Relaxed surfaces of Ni5InAl4 (P4/mmm)

Miller indices refer to the conventional cell with roughly a = 2.9 Å, c = 14.7 Å. A slab's termination, or an adsorbate's site, needn't be the most stable one. Unless it was free, the lattice is the bulk crystal's, which may come from another functional.

A (110) slab (16 Al, 4 In and 20 Ni atoms), relaxed in RPBE:
40
Lattice="4.1824 0 0 0 15.0462 0 0 0 20.6135" pbc="T T F"
In 2.091 7.523 6.757
Al 2.091 1.43 7.121
Al 2.091 13.616 7.121
Al 2.091 4.306 7.152
Al 2.091 10.74 7.152
Ni 0 0 7.271
Ni 0 2.845 7.281
Ni 0 5.637 7.269
Ni 0 9.409 7.269
Ni 0 12.202 7.281
In 0 7.523 9.163
Ni 2.091 0 9.3
Al 0 1.426 9.253
Ni 2.091 2.848 9.308
Al 0 4.31 9.263
Ni 2.091 5.699 9.306
Ni 2.091 9.347 9.306
Al 0 10.736 9.263
Ni 2.091 12.198 9.308
Al 0 13.62 9.253
Ni 0 0 11.313
Ni 0 2.848 11.306
Ni 0 5.699 11.307
Ni 0 9.347 11.307
Ni 0 12.198 11.306
Al 2.091 1.426 11.361
Al 2.091 4.31 11.35
Al 2.091 10.736 11.35
Al 2.091 13.62 11.361
In 2.091 7.523 11.45
Ni 2.091 0 13.342
Ni 2.091 2.845 13.333
Ni 2.091 5.637 13.345
Ni 2.091 9.409 13.345
Ni 2.091 12.202 13.333
Al 0 1.43 13.492
Al 0 4.306 13.462
Al 0 10.74 13.462
Al 0 13.616 13.492
In 0 7.523 13.856

A (110) slab with H added as an adsorbate (32 Al, 1 H, 8 In and 40 Ni atoms), relaxed in RPBE with the first 40 atoms held:
81
Lattice="8.3647 0 0 0 15.0462 0 0 0 20.6135" pbc="T T F"
In 2.091 7.523 5.507
In 6.274 7.523 5.507
Al 2.091 1.43 5.871
Al 6.274 1.43 5.871
Al 2.091 4.306 5.902
Al 6.274 4.306 5.902
Al 2.091 10.74 5.902
Al 6.274 10.74 5.902
Al 2.091 13.616 5.871
Al 6.274 13.616 5.871
Ni 0 0 6.021
Ni 4.182 0 6.021
Ni 0 2.845 6.031
Ni 4.182 2.845 6.031
Ni 0 5.637 6.019
Ni 4.182 5.637 6.019
Ni 0 9.409 6.019
Ni 4.182 9.409 6.019
Ni 0 12.202 6.031
Ni 4.182 12.202 6.031
In 0 7.523 7.913
In 4.182 7.523 7.913
Al 0 1.426 8.003
Al 4.182 1.426 8.003
Al 0 4.31 8.013
Al 4.182 4.31 8.013
Al 0 10.736 8.013
Al 4.182 10.736 8.013
Al 0 13.62 8.003
Al 4.182 13.62 8.003
Ni 2.091 0 8.05
Ni 6.274 0 8.05
Ni 2.091 2.848 8.058
Ni 6.274 2.848 8.058
Ni 2.091 5.699 8.056
Ni 6.274 5.699 8.056
Ni 2.091 9.347 8.056
Ni 6.274 9.347 8.056
Ni 2.091 12.198 8.058
Ni 6.274 12.198 8.058
Ni 0 -0.001 10.048
Ni 4.179 -0.001 10.049
Al 2.089 1.429 10.118
Al 6.271 1.423 10.104
Ni 0.003 2.856 10.059
Ni 4.173 2.853 10.062
Al 2.089 4.305 10.066
Al 6.269 4.311 10.09
Ni 0.004 5.697 10.066
Ni 4.17 5.7 10.075
Ni 0.002 9.343 10.054
Ni 4.176 9.343 10.054
Al 2.09 10.737 10.097
Al 6.272 10.735 10.096
Ni 0 12.194 10.051
Ni 4.18 12.193 10.05
Al 2.09 13.621 10.111
Al 6.272 13.617 10.106
In 2.089 7.516 10.211
In 6.27 7.532 10.189
Ni 2.09 0.002 12.096
Ni 6.28 2.827 12.08
Ni 2.098 2.893 12.118
Ni 2.104 5.573 12.117
Ni 6.279 5.674 12.084
Ni 2.088 9.409 12.091
Ni 6.268 9.408 12.089
Ni 2.088 12.198 12.079
Ni 6.271 12.2 12.078
Ni 6.271 15.041 12.085
Al 0.002 1.423 12.222
Al 4.181 1.427 12.229
Al 4.248 4.299 12.178
Al 8.303 4.303 12.169
Al 4.178 10.743 12.208
Al 8.361 10.743 12.208
Al 4.179 13.612 12.227
Al 8.363 13.612 12.227
In 4.182 7.533 12.598
In 8.359 7.542 12.592
H 1.758 4.282 13.089

A (110) slab with H added as an adsorbate (32 Al, 1 H, 8 In and 40 Ni atoms), relaxed in RPBE with the first 40 atoms held:
81
Lattice="8.3647 0 0 0 15.0462 0 0 0 20.6135" pbc="T T F"
In 2.091 7.523 5.507
In 6.274 7.523 5.507
Al 2.091 1.43 5.871
Al 6.274 1.43 5.871
Al 2.091 4.306 5.902
Al 6.274 4.306 5.902
Al 2.091 10.74 5.902
Al 6.274 10.74 5.902
Al 2.091 13.616 5.871
Al 6.274 13.616 5.871
Ni 0 0 6.021
Ni 4.182 0 6.021
Ni 0 2.845 6.031
Ni 4.182 2.845 6.031
Ni 0 5.637 6.019
Ni 4.182 5.637 6.019
Ni 0 9.409 6.019
Ni 4.182 9.409 6.019
Ni 0 12.202 6.031
Ni 4.182 12.202 6.031
In 0 7.523 7.913
In 4.182 7.523 7.913
Al 0 1.426 8.003
Al 4.182 1.426 8.003
Al 0 4.31 8.013
Al 4.182 4.31 8.013
Al 0 10.736 8.013
Al 4.182 10.736 8.013
Al 0 13.62 8.003
Al 4.182 13.62 8.003
Ni 2.091 0 8.05
Ni 6.274 0 8.05
Ni 2.091 2.848 8.058
Ni 6.274 2.848 8.058
Ni 2.091 5.699 8.056
Ni 6.274 5.699 8.056
Ni 2.091 9.347 8.056
Ni 6.274 9.347 8.056
Ni 2.091 12.198 8.058
Ni 6.274 12.198 8.058
Ni 0 5.704 10.049
Ni -0.001 12.195 10.049
Ni 0.001 0.007 10.065
Ni 4.17 0.001 10.069
Al 2.088 1.429 10.078
Al 6.265 1.428 10.101
Ni 0 2.846 10.061
Ni 4.169 2.851 10.065
Al 2.086 4.307 10.106
Al 6.269 4.316 10.093
Ni 4.176 5.702 10.053
Ni -0.001 9.344 10.057
Ni 4.178 9.344 10.057
Al 2.089 10.739 10.099
Al 6.271 10.736 10.096
Ni 4.176 12.195 10.051
Al 2.086 13.622 10.121
Al 6.27 13.614 10.104
In 2.089 7.52 10.196
In 6.271 7.524 10.192
Ni 2.096 0.062 12.128
Ni 2.096 2.792 12.123
Ni 6.276 2.868 12.078
Ni 2.089 5.64 12.093
Ni 6.268 5.649 12.085
Ni 2.089 9.399 12.086
Ni 6.27 9.404 12.086
Ni 2.088 12.199 12.087
Ni 6.27 12.195 12.078
Ni 6.276 15.026 12.089
Al 4.244 1.435 12.204
Al 8.297 1.435 12.198
Al -0.001 4.317 12.202
Al 4.177 4.311 12.211
Al 4.178 10.741 12.21
Al 8.363 10.74 12.209
Al 0.001 13.602 12.222
Al 4.176 13.607 12.23
In 4.18 7.523 12.593
In 8.36 7.523 12.594
H 1.738 1.435 13.067

A (110) slab with O added as an adsorbate (32 Al, 8 In, 40 Ni and 1 O atoms), relaxed in RPBE with the first 40 atoms held:
81
Lattice="8.3647 0 0 0 15.0462 0 0 0 20.6135" pbc="T T F"
In 2.091 7.523 5.507
In 6.274 7.523 5.507
Al 2.091 1.43 5.871
Al 6.274 1.43 5.871
Al 2.091 4.306 5.902
Al 6.274 4.306 5.902
Al 2.091 10.74 5.902
Al 6.274 10.74 5.902
Al 2.091 13.616 5.871
Al 6.274 13.616 5.871
Ni 0 0 6.021
Ni 4.182 0 6.021
Ni 0 2.845 6.031
Ni 4.182 2.845 6.031
Ni 0 5.637 6.019
Ni 4.182 5.637 6.019
Ni 0 9.409 6.019
Ni 4.182 9.409 6.019
Ni 0 12.202 6.031
Ni 4.182 12.202 6.031
In 0 7.523 7.913
In 4.182 7.523 7.913
Al 0 1.426 8.003
Al 4.182 1.426 8.003
Al 0 4.31 8.013
Al 4.182 4.31 8.013
Al 0 10.736 8.013
Al 4.182 10.736 8.013
Al 0 13.62 8.003
Al 4.182 13.62 8.003
Ni 2.091 0 8.05
Ni 6.274 0 8.05
Ni 2.091 2.848 8.058
Ni 6.274 2.848 8.058
Ni 2.091 5.699 8.056
Ni 6.274 5.699 8.056
Ni 2.091 9.347 8.056
Ni 6.274 9.347 8.056
Ni 2.091 12.198 8.058
Ni 6.274 12.198 8.058
Ni 8.339 2.85 10.037
Ni 4.177 5.73 10.025
Ni 4.183 15.03 10.04
Ni 0.013 0.021 10.089
Al 2.082 1.428 10.119
Al 6.264 1.426 10.101
Ni 4.132 2.846 10.074
Al 2.09 4.304 10.11
Al 6.258 4.308 10.085
Ni 0.014 5.652 10.11
Ni 4.197 9.343 10.058
Ni 8.363 9.355 10.053
Al 2.097 10.734 10.093
Al 6.28 10.74 10.097
Ni 0.004 12.209 10.058
Ni 4.191 12.195 10.055
Al 2.094 13.607 10.093
Al 6.284 13.62 10.104
In 2.082 7.548 10.165
In 6.293 7.523 10.19
Ni 6.191 2.856 12.025
Ni 2.105 5.726 12.045
Ni 2.251 2.845 12.118
Ni 6.306 5.649 12.075
Ni 2.107 9.404 12.085
Ni 6.289 9.401 12.083
Ni 2.108 12.184 12.077
Ni 6.29 12.202 12.081
Ni 2.114 14.991 12.061
Ni 6.295 15.033 12.09
Al 4.219 1.386 12.222
Al 4.208 4.367 12.187
Al 0.013 10.737 12.211
Al 4.199 10.736 12.21
Al 4.201 13.599 12.235
Al 8.351 1.416 12.3
Al 8.363 4.306 12.287
Al 0.018 13.604 12.252
In 0.017 7.542 12.603
In 4.198 7.533 12.583
O 0.559 2.862 13.251

A (110) slab with O added as an adsorbate (32 Al, 8 In, 40 Ni and 1 O atoms), relaxed in RPBE with the first 40 atoms held:
81
Lattice="8.3647 0 0 0 15.0462 0 0 0 20.6135" pbc="T T F"
In 2.091 7.523 5.507
In 6.274 7.523 5.507
Al 2.091 1.43 5.871
Al 6.274 1.43 5.871
Al 2.091 4.306 5.902
Al 6.274 4.306 5.902
Al 2.091 10.74 5.902
Al 6.274 10.74 5.902
Al 2.091 13.616 5.871
Al 6.274 13.616 5.871
Ni 0 0 6.021
Ni 4.182 0 6.021
Ni 0 2.845 6.031
Ni 4.182 2.845 6.031
Ni 0 5.637 6.019
Ni 4.182 5.637 6.019
Ni 0 9.409 6.019
Ni 4.182 9.409 6.019
Ni 0 12.202 6.031
Ni 4.182 12.202 6.031
In 0 7.523 7.913
In 4.182 7.523 7.913
Al 0 1.426 8.003
Al 4.182 1.426 8.003
Al 0 4.31 8.013
Al 4.182 4.31 8.013
Al 0 10.736 8.013
Al 4.182 10.736 8.013
Al 0 13.62 8.003
Al 4.182 13.62 8.003
Ni 2.091 0 8.05
Ni 6.274 0 8.05
Ni 2.091 2.848 8.058
Ni 6.274 2.848 8.058
Ni 2.091 5.699 8.056
Ni 6.274 5.699 8.056
Ni 2.091 9.347 8.056
Ni 6.274 9.347 8.056
Ni 2.091 12.198 8.058
Ni 6.274 12.198 8.058
Ni 4.182 2.846 10.05
Ni 0 2.854 10.032
Ni 4.182 5.713 10.033
Ni 4.182 15.041 10.047
Ni 0 0.018 10.079
Al 2.091 1.436 10.123
Al 6.274 1.436 10.123
Al 2.096 4.299 10.11
Al 6.268 4.299 10.11
Ni 0 5.66 10.089
Ni 4.182 9.346 10.054
Ni 0 9.353 10.054
Al 2.09 10.736 10.094
Al 6.274 10.736 10.094
Ni 0 12.21 10.059
Ni 4.182 12.196 10.054
Al 2.089 13.617 10.099
Al 6.276 13.617 10.099
In 2.08 7.534 10.177
In 6.284 7.534 10.177
Ni 2.183 2.851 12.107
Ni 6.182 2.851 12.107
Ni 2.1 5.692 12.063
Ni 6.265 5.692 12.063
Ni 2.09 9.401 12.084
Ni 6.275 9.401 12.084
Ni 2.093 12.194 12.076
Ni 6.271 12.194 12.076
Ni 2.095 15.014 12.079
Ni 6.27 15.014 12.079
Al 4.182 1.406 12.231
Al 4.182 4.34 12.198
Al 0 10.737 12.21
Al 4.182 10.734 12.209
Al 4.182 13.601 12.235
Al 0 1.367 12.289
Al 0 4.375 12.278
Al 0 13.595 12.254
In 0 7.545 12.609
In 4.182 7.538 12.583
O 0 2.872 13.266
